Relaxed point defects in CdZn3O4 (Cmcm)

Each is one defect in a periodic cell, named by the atoms that it adds and removes. Nearby atoms may have rearranged, and its site needn't be the most stable one. Unless it was free, the lattice is the bulk crystal's, which may come from another functional.

Cd in place of one O atom (Cd9O31Zn24, charge +3, atomic moments summing to 0.7 μB), relaxed in r2SCAN:
64
Lattice="-7.772 0 6.6796 -7.772 0 -6.6796 0 -8.2194 6.6796" pbc="T T T"
Zn -7.673 -1.445 -4.973
O -9.181 -0.151 -4.984
O -6.231 -0.094 -5.013
O -7.802 -2.722 -3.549
Zn -5.211 -0.028 -3.358
Zn -10.206 -0.026 -3.336
Cd -7.762 -1.673 -1.689
O -7.831 -5.555 -0.141
O -3.565 -1.634 -0.071
O -11.693 -1.452 -0.082
Zn -9.239 -4.147 -0.006
Zn -6.447 -4.15 0.003
Zn -10.196 -0.2 0.035
Zn -5.151 -0.13 0.002
O -7.827 -2.74 0.147
O -2.475 -4.231 1.531
Zn -11.629 -5.712 1.626
O -13.19 -4.399 1.609
Cd -7.752 -6.626 1.707
Zn -3.977 -5.666 1.706
O -5.494 -4.406 1.705
O -10.182 -4.348 1.704
Cd -11.653 -2.675 1.69
Zn -7.783 -1.638 1.707
O -6.167 -0.385 1.655
O -9.151 -0.191 1.676
Cd -4.264 -2.599 1.805
O -11.612 -6.835 3.188
O -3.831 -6.819 3.223
Zn -1.467 -4.125 3.232
Zn -14.201 -4.135 3.269
O -7.807 -2.753 3.283
Zn -10.181 -0.007 3.333
Zn -6.418 -4.16 3.432
Zn -9.246 -4.133 3.412
O -11.592 -1.444 3.446
Zn -5.234 -0.017 3.351
O -3.847 -1.431 3.513
O -7.813 -5.57 3.637
Zn -7.626 -6.947 4.9
Cd -11.997 -5.684 4.925
Zn -11.78 -2.609 4.931
Cd -7.584 -1.408 4.934
O -6.19 -8.215 5.037
O -9.202 -8.112 5.045
Cd -3.875 -5.641 5.022
O -2.397 -3.952 4.957
O -13.259 -3.891 4.984
Zn -3.849 -2.603 5.04
O -10.242 -4.039 5.117
O -5.387 -3.943 5.069
Cd -9.386 -5.603 6.537
Zn -12.991 -8.17 6.693
Zn -2.331 -8.147 6.683
Zn -6.362 -3.871 6.714
O -3.847 -6.899 6.774
O -11.444 -6.752 6.768
Zn -9.737 -2.89 6.76
O -7.825 -2.612 6.772
Cd -7.527 -6.833 8.299
O -7.818 -5.566 10
Zn -7.793 -6.626 11.627
O -9.173 -8.059 11.668
O -6.187 -7.872 11.695

Zn in place of one O atom (Cd8O31Zn25, charge +2), relaxed in r2SCAN:
64
Lattice="-7.772 0 6.6796 -7.772 0 -6.6796 0 -8.2194 6.6796" pbc="T T T"
Zn -7.603 -1.519 -4.954
O -9.186 -0.273 -5.029
O -6.222 -0.132 -5.005
O -7.724 -2.757 -3.495
Zn -10.185 -0.068 -3.352
Cd -7.714 -1.594 -1.685
O -7.838 -5.602 -0.141
O -3.645 -1.597 -0.071
O -11.658 -1.432 -0.1
Zn -6.402 -4.236 -0.024
Zn -9.191 -4.122 -0.008
Zn -10.186 -0.094 0.005
Zn -5.193 -0.013 0
O -7.724 -2.758 0.119
O -2.367 -4.208 1.473
Zn -11.603 -5.665 1.649
O -13.15 -4.367 1.618
O -6.203 -0.272 1.643
Cd -7.767 -6.696 1.718
Zn -3.836 -5.656 1.664
O -5.429 -4.447 1.689
O -10.152 -4.296 1.709
Cd -11.668 -2.628 1.675
Zn -7.752 -1.605 1.669
O -9.163 -0.218 1.663
Cd -4.345 -2.579 1.805
O -11.557 -6.828 3.18
O -3.788 -6.801 3.214
Zn -1.416 -4.132 3.244
O -7.731 -2.762 3.232
Zn -5.226 -8.178 3.345
Zn -14.163 -4.23 3.297
Zn -10.17 -0.026 3.319
Zn -6.396 -4.235 3.405
Zn -9.183 -4.124 3.406
O -11.623 -1.428 3.469
O -3.885 -1.421 3.494
O -7.812 -5.615 3.602
Zn -11.81 -2.605 4.94
Cd -7.545 -1.482 4.94
O -9.192 -8.127 5.007
O -6.227 -8.069 5.041
Cd -11.67 -5.68 4.969
Cd -3.854 -5.615 5.001
O -13.152 -4.006 4.982
O -2.378 -3.928 4.955
Zn -3.862 -2.587 5.04
O -5.396 -3.952 5.066
Zn -7.744 -6.769 5.15
O -10.074 -3.999 5.199
Zn -9.078 -5.065 6.603
Zn -12.988 -8.162 6.687
Zn -2.339 -8.104 6.664
Zn -6.42 -4.072 6.706
O -11.506 -6.797 6.792
O -3.817 -6.844 6.779
Zn -9.773 -2.661 6.83
O -7.83 -2.685 6.788
Cd -7.672 -6.732 8.076
Zn -5.248 -8.159 10.013
O -7.816 -5.625 9.973
Zn -7.778 -6.672 11.602
O -9.166 -8.121 11.668
O -6.208 -7.937 11.693

Zn in place of one O atom (Cd8O31Zn25, charge +4), relaxed in r2SCAN:
64
Lattice="-7.772 0 6.6796 -7.772 0 -6.6796 0 -8.2194 6.6796" pbc="T T T"
Zn -7.741 -1.48 -4.955
O -9.187 -0.142 -4.995
O -6.317 -0.128 -4.97
O -7.755 -2.764 -3.561
Zn -10.257 -0.052 -3.378
Zn -5.255 -0.032 -3.345
Cd -7.783 -1.768 -1.675
O -9.292 -0.045 -1.636
O -6.249 -0.046 -1.623
O -7.78 -5.572 -0.089
Zn -9.186 -4.198 -0.087
Zn -6.348 -4.216 -0.074
O -3.549 -1.654 -0.022
O -11.963 -1.622 -0.047
Zn -10.328 -0.159 0.02
Zn -5.239 -0.123 0.042
O -7.755 -2.82 0.161
Zn -11.712 -5.717 1.632
Zn -3.818 -5.701 1.645
O -5.45 -4.501 1.636
O -10.147 -4.448 1.589
Cd -7.753 -6.628 1.742
O -13.019 -4.226 1.7
O -2.56 -4.172 1.693
Zn -7.775 -1.705 1.692
O -9.281 -0.361 1.677
O -6.254 -0.36 1.7
Cd -11.352 -2.592 1.799
Cd -4.314 -2.606 1.82
O -11.59 -6.786 3.228
O -3.901 -6.796 3.234
Zn -9.308 -4.12 3.214
Zn -6.281 -4.164 3.285
Zn -14.097 -4.14 3.3
Zn -1.449 -4.117 3.265
O -7.785 -2.831 3.323
O -11.605 -1.406 3.525
O -3.926 -1.396 3.505
O -7.789 -5.514 3.874
Zn -7.768 -7.143 4.809
Cd -7.725 -1.323 4.89
Cd -3.943 -5.64 5.044
O -13.079 -3.997 4.984
O -2.431 -3.963 4.967
Zn -11.751 -2.585 4.992
Zn -3.812 -2.586 4.982
Cd -11.535 -5.655 5.059
O -9.976 -3.947 5.077
O -5.495 -3.935 5.05
Zn -7.925 -4.183 5.332
Zn -13.114 -8.167 6.704
Zn -2.411 -8.162 6.695
O -7.778 -2.75 6.677
O -11.599 -6.901 6.809
O -3.93 -6.91 6.789
Zn -5.827 -3.298 6.854
Zn -9.795 -3.095 6.906
Cd -7.775 -6.975 8.569
O -7.783 -5.518 10.047
Zn -10.261 -8.171 10.056
Zn -5.246 -8.142 10.065
O -9.235 -7.962 11.683
O -6.278 -7.919 11.686
Zn -7.778 -6.596 11.677

Zn in place of one O atom (Cd8O31Zn25, charge -2), relaxed in r2SCAN:
64
Lattice="-7.772 0 6.6796 -7.772 0 -6.6796 0 -8.2194 6.6796" pbc="T T T"
O -6.235 -0.268 -5.074
Zn -7.784 -1.565 -4.902
O -9.166 -0.133 -4.949
O -7.79 -2.584 -3.255
Zn -10.174 -0.008 -3.277
Cd -7.355 -1.381 -1.432
Zn -5.073 -0.019 -0.56
O -3.614 -1.376 -0.221
O -7.801 -5.574 -0.119
Zn -9.327 -4.306 -0.058
O -11.545 -1.406 -0.101
Zn -6.453 -4.098 0.048
Zn -12.966 -0.007 -0.022
O -8.002 -2.825 0.209
Zn -6.311 -1.014 1.168
Zn -11.716 -5.692 1.635
Zn -3.804 -5.558 1.621
Cd -4.03 -2.506 1.636
Cd -7.632 -6.719 1.708
O -5.435 -4.365 1.701
O -13.195 -4.324 1.712
O -10.264 -4.271 1.683
O -2.465 -4.099 1.712
Cd -11.805 -2.592 1.675
O -9.245 -0.17 1.676
Zn -8.641 -1.956 1.761
Zn -5.131 -8.092 3.134
O -3.646 -6.751 3.106
O -11.636 -6.838 3.191
Zn -5.315 -0.034 3.247
Zn -6.471 -4.083 3.339
O -7.979 -2.741 3.339
Zn -9.345 -4.246 3.417
Zn -14.219 -4.066 3.376
Zn -1.46 -4.028 3.389
O -7.871 -5.507 3.455
O -11.605 -1.384 3.466
O -3.821 -1.38 3.513
O -5.907 -7.226 4.681
Cd -4.183 -5.614 4.9
O -9.086 -8.062 5.02
Cd -11.834 -5.665 4.977
O -2.564 -4.033 5.004
O -5.524 -3.763 5.037
Zn -11.66 -2.6 5.001
Zn -3.909 -2.564 5.023
Zn -7.743 -6.602 5.062
O -10.281 -4.036 5.081
O -13.204 -3.893 5.051
Cd -7.593 -1.501 5.074
Zn -10.158 -8.152 6.635
Zn -2.313 -8.137 6.718
O -3.798 -6.793 6.74
O -7.839 -5.565 6.702
Zn -9.225 -4.113 6.732
Zn -6.45 -4.134 6.728
O -11.592 -6.781 6.795
O -7.817 -2.684 6.874
Cd -7.404 -6.888 8.444
Zn -10.142 -8.176 10.094
O -7.846 -5.477 10.099
Zn -7.703 -6.647 11.633
O -9.107 -8.048 11.71
O -6.184 -7.957 11.697

One interstitial O atom (Cd16O65Zn48, charge -2), relaxed in r2SCAN:
129
Lattice="7.772 -8.2194 -6.6796 7.772 8.2194 -6.6796 7.772 -8.2194 6.6796" pbc="T T T"
Zn 15.546 -1.506 -11.693
O 14.08 -0.148 -11.706
O 15.546 -2.689 -10.17
Zn 13.066 -0.031 -10.026
O 11.681 -1.474 -9.925
O 10.287 -4.056 -8.45
O 14.087 0.167 -8.373
O 10.18 4.285 -8.372
Cd 11.772 -5.688 -8.324
Cd 19.326 -5.688 -8.328
O 17.903 -3.951 -8.347
O 13.189 -3.949 -8.349
Zn 11.666 -2.616 -8.347
Cd 15.547 -1.548 -8.341
Cd 11.602 2.538 -8.323
O 11.878 -1.465 -6.833
O 15.541 -5.539 -6.75
Zn 9.269 -4.098 -6.742
Zn 10.205 -0.287 -6.653
Zn 13.106 0.022 -6.678
Zn 9.19 4.112 -6.701
Zn 14.122 -4.104 -6.64
Zn 16.962 -4.108 -6.643
O 11.623 1.33 -6.562
O 7.785 5.547 -6.558
O 11.706 -6.876 -6.538
O 19.389 -6.874 -6.539
O 15.545 -2.704 -6.534
O 9.203 -2.198 -6.474
Zn 7.793 -1.56 -5.158
Cd 7.782 -6.636 -5.085
Cd 11.364 -2.648 -5.098
Zn 15.554 -9.838 -4.977
O 14.074 -8.492 -4.986
O 17.024 -8.482 -4.988
O 9.245 -8.369 -5.02
Cd 15.544 -6.778 -4.985
Zn 11.703 -5.729 -4.977
Zn 19.389 -5.731 -4.979
O 10.137 -4.545 -4.996
O 13.07 -4.271 -5.008
O 18.007 -4.284 -5.008
Zn 15.546 -1.523 -5.008
O 14.097 -0.152 -4.994
Cd 7.766 1.58 -5.034
Zn 11.634 2.493 -5.037
O 10.179 3.889 -5.024
O 6.316 -0.044 -4.923
O 9.241 -0.025 -4.934
O 7.782 -2.726 -3.538
O 15.545 -2.696 -3.468
O 11.681 1.39 -3.453
O 15.564 -10.95 -3.398
O 11.694 -6.873 -3.431
O 19.404 -6.873 -3.435
Zn 9.178 -4.159 -3.352
Zn 6.376 -4.148 -3.357
Zn 14.121 -4.11 -3.377
Zn 16.961 -4.114 -3.374
Zn 13.055 -0.04 -3.353
Zn 6.367 4.102 -3.353
Zn 9.183 4.102 -3.356
Zn 13.09 -8.302 -3.294
Zn 18.007 -8.302 -3.299
Zn 10.257 -8.249 -3.341
O 11.636 -1.453 -3.276
O 3.907 -1.449 -3.263
Zn 5.309 0.001 -3.315
Zn 10.238 0.003 -3.318
O 11.641 -9.692 -3.235
O 7.77 -5.562 -3.229
O 15.541 -5.523 -3.237
O 7.775 2.705 -3.177
O 13.04 -12.277 -1.775
Cd 7.775 -1.535 -1.753
Zn 11.656 -10.843 -1.667
O 9.24 -8.056 -1.684
O 14.074 -8.034 -1.667
O 17.032 -8.026 -1.668
Zn 7.776 -6.71 -1.694
Zn 15.544 -6.714 -1.676
O 5.35 -3.967 -1.699
O 10.209 -3.98 -1.699
O 13.146 -3.93 -1.686
Zn 3.889 -2.599 -1.718
Zn 11.659 -2.601 -1.729
Cd 15.545 -1.503 -1.684
O 14.066 0.194 -1.668
Cd 11.738 -5.689 -1.631
O 6.303 0.168 -1.63
O 9.248 0.171 -1.633
Zn 7.774 1.537 -1.642
Cd 15.572 -9.828 -1.5
O 15.541 -13.601 -0.188
O 7.778 -5.528 -0.163
O 15.549 -5.487 -0.173
Zn 14.045 -12.307 -0.06
O 11.464 -9.705 -0.141
O 3.875 -1.473 -0.139
O 11.673 -1.474 -0.146
Zn 13.142 -8.541 0.03
Zn 10.233 -8.216 0.003
Zn 6.363 -4.123 -0.04
Zn 9.193 -4.123 -0.043
Zn 14.145 -4.095 -0.018
Zn 5.315 -0.083 0.029
Zn 10.235 -0.083 0.026
Zn 2.495 -0.033 -0.002
Zn 13.054 -0.032 -0.004
O 11.714 -6.91 0.121
O 7.78 -2.703 0.09
O 14.18 -10.41 0.178
Cd 11.908 -10.877 1.61
Cd 7.787 -6.687 1.639
Zn 11.699 -5.74 1.639
O 5.372 -4.358 1.626
O 10.191 -4.371 1.619
O 13.169 -12.739 1.685
O 9.235 -8.384 1.684
O 13.15 -4.336 1.653
Cd 3.912 -2.659 1.662
Cd 11.644 -2.666 1.653
O 11.641 -6.83 3.23
Zn 10.262 -8.257 3.333
Zn 9.213 -4.154 3.308
Zn 6.361 -4.138 3.312
O 7.782 -5.538 3.44
O 9.252 -8.024 5.016
Zn 7.772 -6.656 5.004

One Cd vacancy (Cd15O64Zn48, charge -2), relaxed in r2SCAN:
127
Lattice="7.772 -8.2194 -6.6796 7.772 8.2194 -6.6796 7.772 -8.2194 6.6796" pbc="T T T"
Zn 15.543 -1.509 -11.689
O 13.813 -0.647 -11.69
O 15.544 -2.72 -10.113
Zn 14.133 -4.107 -9.994
Zn 16.955 -4.108 -9.993
Zn 13.094 0.001 -10.041
O 11.605 -1.41 -9.843
Cd 15.547 -1.478 -8.37
Cd 11.71 2.599 -8.364
O 10.212 4.291 -8.358
Cd 11.608 -5.621 -8.337
Cd 19.482 -5.621 -8.337
O 10.146 -3.928 -8.322
O 13.104 -3.927 -8.341
O 17.984 -3.928 -8.341
Zn 11.608 -2.573 -8.322
O 14.061 0.208 -8.349
O 15.543 -5.513 -6.815
O 11.663 -1.39 -6.791
Zn 10.221 -8.217 -6.657
Zn 20.865 -8.218 -6.659
Zn 14.132 -4.097 -6.696
Zn 16.958 -4.101 -6.694
Zn 10.257 0.027 -6.675
Zn 13.078 0.013 -6.684
Zn 9.183 4.112 -6.706
Zn 9.141 -4.222 -6.622
O 15.546 -2.681 -6.573
O 11.673 1.438 -6.55
O 7.772 5.499 -6.584
O 11.655 -6.813 -6.549
O 19.434 -6.812 -6.549
O 7.773 -2.707 -6.534
Zn 15.544 -9.744 -5.01
O 9.488 -8.847 -5.01
O 14.074 -8.378 -5.009
O 17.009 -8.373 -5.01
Cd 15.538 -6.678 -5.011
Zn 11.655 -5.643 -5.009
Zn 19.435 -5.644 -5.009
O 10.245 -4.252 -5.009
O 13.163 -4.298 -5.01
O 17.925 -4.301 -5.009
Cd 11.679 -2.585 -5.01
Zn 7.773 -1.535 -5.01
Zn 15.546 -1.541 -5.01
O 6.295 -0.163 -5.009
O 9.25 -0.159 -5.01
O 14.071 -0.188 -5.01
Cd 7.77 1.536 -5.011
Zn 11.665 2.614 -5.009
O 10.136 3.893 -5.01
O 15.545 -10.901 -3.465
O 11.655 -6.813 -3.47
O 19.434 -6.813 -3.47
O 7.773 -2.705 -3.485
O 11.673 1.436 -3.47
Zn 10.22 -8.217 -3.362
Zn 6.401 -4.216 -3.395
Zn 9.141 -4.22 -3.395
O 15.547 -2.679 -3.446
Zn 13.073 -8.226 -3.337
Zn 18.012 -8.222 -3.338
O 7.769 -5.559 -3.27
Zn 14.133 -4.095 -3.327
Zn 16.957 -4.1 -3.325
Zn 5.292 0.022 -3.343
Zn 10.256 0.026 -3.345
Zn 13.079 0.012 -3.335
O 11.705 -9.631 -3.165
O 15.542 -5.513 -3.206
O 3.88 -1.39 -3.228
O 11.663 -1.391 -3.229
O 7.772 2.687 -3.2
O 9.256 -8.008 -1.668
O 14.071 -8.04 -1.662
O 17.018 -8.036 -1.66
Zn 15.544 -6.696 -1.676
Zn 7.771 -6.633 -1.737
Cd 11.61 -5.621 -1.684
O 5.397 -3.925 -1.695
O 10.147 -3.927 -1.697
O 13.105 -3.926 -1.68
Zn 3.935 -2.573 -1.698
Zn 11.608 -2.573 -1.699
Cd 7.774 -1.543 -1.701
O 6.299 0.18 -1.677
O 9.246 0.183 -1.679
O 14.062 0.207 -1.67
Zn 7.772 1.523 -1.665
O 13.169 -12.145 -1.645
Zn 11.707 -10.792 -1.642
Cd 15.546 -9.762 -1.637
Cd 15.548 -1.478 -1.646
O 3.933 -1.411 -0.174
O 11.605 -1.41 -0.178
O 15.54 -13.78 -0.07
O 11.652 -9.609 -0.112
O 7.772 -5.515 -0.115
O 15.544 -5.532 -0.141
Zn 10.241 -8.202 -0.004
Zn 13.062 -8.196 0.004
Zn 6.351 -4.095 0.012
Zn 9.196 -4.095 0.013
Zn 14.133 -4.107 -0.027
Zn 5.3 -0.006 -0.002
Zn 10.24 -0.002 -0.002
Zn 14.172 -12.437 0.056
O 11.649 -6.782 0.13
O 7.773 -2.682 0.126
O 13.07 -12.468 1.671
Cd 11.632 -10.803 1.67
O 9.247 -8.404 1.67
Cd 7.772 -6.697 1.669
Zn 11.652 -5.605 1.67
O 13.181 -4.325 1.669
O 5.311 -4.208 1.67
O 10.236 -4.207 1.67
Cd 3.683 -2.502 1.67
Cd 11.872 -2.495 1.669
O 11.65 -6.783 3.21
Zn 10.24 -8.203 3.344
Zn 6.351 -4.095 3.328
Zn 9.196 -4.095 3.328
O 7.773 -5.516 3.454
O 9.256 -8.009 5.009
Zn 7.772 -6.634 5.076

One Zn vacancy (Cd16O64Zn47, charge -2), relaxed in r2SCAN:
127
Lattice="7.772 -8.2194 -6.6796 7.772 8.2194 -6.6796 7.772 -8.2194 6.6796" pbc="T T T"
O 14.094 -0.197 -11.701
Zn 15.557 -1.602 -11.637
O 15.454 -2.741 -10.075
Zn 13.082 0.003 -10.059
Zn 16.894 -4.113 -9.983
O 11.648 -1.412 -9.886
Cd 19.414 -5.622 -8.357
O 10.127 -3.938 -8.388
Zn 11.65 -2.612 -8.358
Cd 11.441 -5.768 -8.313
O 13.054 -3.979 -8.34
O 17.933 -3.921 -8.33
Cd 15.498 -1.51 -8.307
O 14.021 0.201 -8.348
Cd 11.665 2.56 -8.349
O 10.216 4.301 -8.33
O 15.557 -5.524 -6.797
O 11.608 -1.421 -6.824
Zn 12.999 -8.218 -6.679
Zn 18.002 -8.218 -6.675
Zn 14.022 -4.244 -6.671
Zn 9.191 -4.107 -6.682
Zn 16.906 -4.08 -6.668
Zn 10.215 0.002 -6.676
Zn 13.024 -0.012 -6.679
Zn 9.194 4.105 -6.677
O 19.423 -6.815 -6.571
O 7.77 -2.699 -6.58
O 7.793 5.532 -6.569
O 12.329 -6.452 -6.543
O 15.457 -2.725 -6.525
O 11.617 1.415 -6.53
Cd 8.081 -6.885 -5.148
Zn 15.503 -9.739 -5.043
O 14.087 -8.377 -4.958
O 17.002 -8.385 -5.01
Cd 15.484 -6.673 -4.982
Zn 19.397 -5.66 -5.028
Zn 11.741 -5.626 -4.96
O 10.213 -4.312 -5.03
O 17.931 -4.289 -5.004
Cd 11.655 -2.564 -5.002
Zn 7.769 -1.582 -5.005
Zn 15.504 -1.564 -4.976
O 6.299 -0.225 -5.024
O 9.239 -0.212 -4.996
O 14.021 -0.208 -5.009
Cd 7.756 1.49 -4.997
Zn 11.653 2.609 -4.998
O 10.129 3.933 -4.971
O 9.319 -8.638 -4.888
O 13.17 -4.17 -4.901
O 15.517 -10.884 -3.474
O 19.419 -6.816 -3.484
O 7.78 -2.766 -3.483
O 11.65 1.411 -3.468
Zn 18.008 -8.223 -3.353
O 11.643 -6.804 -3.433
Zn 6.401 -4.243 -3.419
Zn 9.196 -4.175 -3.36
Zn 10.244 -8.236 -3.282
Zn 13.069 -8.218 -3.327
O 7.827 -5.63 -3.339
Zn 16.967 -4.058 -3.317
Zn 14.174 -3.973 -3.26
O 15.607 -2.592 -3.338
Zn 5.294 -0.008 -3.348
Zn 10.236 0.004 -3.32
Zn 13.082 -0.005 -3.299
Zn 6.292 4.049 -3.291
O 11.689 -9.636 -3.168
O 15.546 -5.458 -3.195
O 3.866 -1.417 -3.246
O 11.645 -1.405 -3.19
O 7.746 2.666 -3.205
O 5.4 -4.044 -1.775
O 13.13 -12.154 -1.666
Zn 11.657 -10.808 -1.656
Cd 15.53 -9.708 -1.68
O 14.07 -7.996 -1.65
O 17.011 -8.007 -1.677
Zn 7.731 -6.66 -1.703
Zn 15.541 -6.639 -1.672
Cd 11.673 -5.608 -1.66
O 10.162 -3.937 -1.675
Zn 3.966 -2.595 -1.719
Cd 7.719 -1.549 -1.697
O 6.317 0.151 -1.721
O 9.232 0.166 -1.662
O 14.097 0.194 -1.657
O 9.205 -8.03 -1.631
O 13.113 -3.904 -1.626
Zn 11.623 -2.562 -1.645
Zn 7.73 1.517 -1.638
Cd 15.863 -1.333 -1.533
O 7.688 -5.499 -0.153
O 15.556 -13.748 -0.112
O 11.651 -9.63 -0.12
O 15.542 -5.52 -0.098
O 4.526 -1.75 -0.138
O 11.649 -1.405 -0.104
Zn 14.148 -12.369 -0.01
Zn 10.235 -8.218 0
Zn 13.063 -8.22 0.003
Zn 9.139 -4.146 -0.01
Zn 14.156 -4.062 0.01
Zn 6.258 -3.986 -0.008
Zn 13.094 -0.002 -0.001
O 11.652 -6.808 0.121
O 7.788 -2.7 0.117
O 13.109 -12.531 1.629
O 9.205 -8.409 1.631
Cd 7.722 -6.714 1.63
Cd 3.669 -2.455 1.636
Cd 11.662 -10.832 1.66
Zn 11.66 -5.63 1.658
O 10.162 -4.3 1.653
O 13.132 -4.284 1.663
O 5.283 -4.239 1.658
Cd 11.642 -2.598 1.681
O 11.693 -6.804 3.169
Zn 10.244 -8.2 3.281
Zn 9.12 -4.106 3.303
Zn 6.292 -4.047 3.29
O 7.68 -5.478 3.393
O 9.322 -7.793 4.888
Zn 7.782 -6.615 4.956
